Relaxed structures: Pm-3n W(110) on Pm-3m Ca3SnO(110)

1 cell of W(110) on 1 of Ca3SnO(110), with [001] along [001]; the film is strained by −4.5% and −4.5% in the plane and +4.3% along its normal. The learned potential PET-MAD placed the film on the substrate, for up to three pairs of terminations. DFT then relaxed up to 6 Å on each side of the interface, with the rest of the substrate held and the rest of the film rigid, and the same atoms of each slab alone.

The strained slab of Pm-3n W(110) alone (W32), relaxed in r2SCAN+rVV10:
32
Lattice="4.8088 0 0 0 6.8006 0 0 0 26.88" pbc="T T F"
W 0.03 1.29 6.606
W 2.434 2.55 6.607
W 2.433 0.109 7.303
W 0.029 3.731 7.303
W 2.433 4.431 8.353
W 0.029 6.209 8.353
W 1.231 1.92 9.242
W 3.635 1.919 9.241
W 0.029 4.466 10.17
W 2.433 6.174 10.17
W 0.029 0.224 11.118
W 2.434 3.616 11.118
W 2.432 1.078 12.056
W 0.03 2.759 12.054
W 1.229 5.319 12.993
W 3.635 5.322 12.989
W 0.028 1.082 13.929
W 2.433 2.759 13.926
W 2.433 0.219 14.85
W 0.026 3.62 14.847
W 2.431 4.472 15.784
W 0.029 6.166 15.784
W 1.23 1.918 16.698
W 3.635 1.921 16.697
W 0.028 4.434 17.606
W 2.434 6.205 17.605
W 0.03 0.236 18.606
W 2.437 3.601 18.607
W 2.434 1.127 19.507
W 0.036 2.705 19.506
W 1.235 5.314 20.2
W 3.64 5.323 20.198

The interface (Ca21O7Sn7W32), relaxed in r2SCAN+rVV10:
67
Lattice="4.8088 0 0 0 6.8006 0 0 0 53.76" pbc="T T F"
Ca 2.397 5.445 7.392
Ca 4.806 3.309 8.701
O 2.398 3.603 8.746
Sn 4.805 6.731 8.797
Ca 2.404 1.62 10.234
Ca 2.404 5.021 10.576
Ca 4.808 0.031 12.139
Sn 4.806 3.364 12.156
O 2.401 6.799 12.169
Ca 2.404 1.7 13.827
Ca 2.404 5.101 13.827
Sn 0 0 15.528
Ca 0 3.4 15.528
O 2.404 3.4 15.528
Ca 2.404 1.7 17.228
Ca 2.404 5.101 17.228
Ca 0 0 18.928
O 2.404 0 18.928
Sn 0 3.4 18.928
Ca 2.404 1.7 20.628
Ca 2.404 5.101 20.628
Sn 0 0 22.328
Ca 0 3.4 22.328
O 2.404 3.4 22.328
Ca 2.404 1.7 24.028
Ca 2.404 5.101 24.028
Ca 0 0.033 25.709
O 2.405 0.008 25.695
Sn 0 3.378 25.708
Ca 2.405 5.04 27.321
Ca 2.405 1.667 27.573
O 2.405 3.524 28.933
Sn 0.001 6.718 29.055
Ca 0.001 3.235 29.175
Ca 2.406 4.973 30.722
W 0.003 0.853 31.651
W 2.407 1.393 32.458
W 0.003 3.369 32.63
W 1.195 5.918 33.64
W 3.62 5.918 33.64
W 2.408 3.386 34.131
W 0.004 1.693 34.415
W 2.408 0.833 35.359
W 0.004 4.176 35.408
W 2.409 5.001 36.272
W 0.004 6.743 36.298
W 1.209 2.484 37.233
W 3.608 2.484 37.234
W 0.004 5.04 38.177
W 2.41 6.717 38.174
W 0.003 0.778 39.096
W 2.409 4.178 39.098
W 2.408 1.637 40.02
W 0.006 3.318 40.018
W 1.205 5.881 40.968
W 3.612 5.883 40.965
W 0.003 1.61 41.885
W 2.409 3.327 41.871
W 2.41 0.785 42.78
W 0.006 4.186 42.783
W 2.411 5.072 43.738
W 0.006 6.728 43.879
W 1.219 2.492 44.541
W 3.61 2.497 44.537
W 0.01 4.829 45.606
W 2.41 6.728 45.573
W 2.413 4.326 46.437

The strained slab of Pm-3n W(110) alone (W32), relaxed in r2SCAN+rVV10:
32
Lattice="4.8088 0 0 0 6.8006 0 0 0 28" pbc="T T F"
W 0.006 0.967 6.662
W 2.41 1.462 7.429
W 0.007 3.453 7.562
W 1.198 5.937 8.504
W 3.621 5.936 8.504
W 2.41 3.419 9.077
W 0.005 1.721 9.321
W 2.41 0.843 10.272
W 0.005 4.212 10.313
W 2.409 5.037 11.173
W 0.005 6.766 11.198
W 1.211 2.511 12.136
W 3.608 2.511 12.135
W 0.005 5.07 13.079
W 2.41 6.747 13.076
W 0.004 0.807 13.997
W 2.41 4.207 13.999
W 2.409 1.666 14.921
W 0.007 3.347 14.92
W 1.206 5.91 15.87
W 3.613 5.912 15.866
W 0.004 1.64 16.786
W 2.41 3.357 16.773
W 2.41 0.814 17.681
W 0.007 4.216 17.684
W 2.412 5.101 18.639
W 0.006 6.757 18.78
W 1.22 2.521 19.443
W 3.611 2.527 19.439
W 0.011 4.858 20.507
W 2.411 6.757 20.475
W 2.414 4.356 21.338
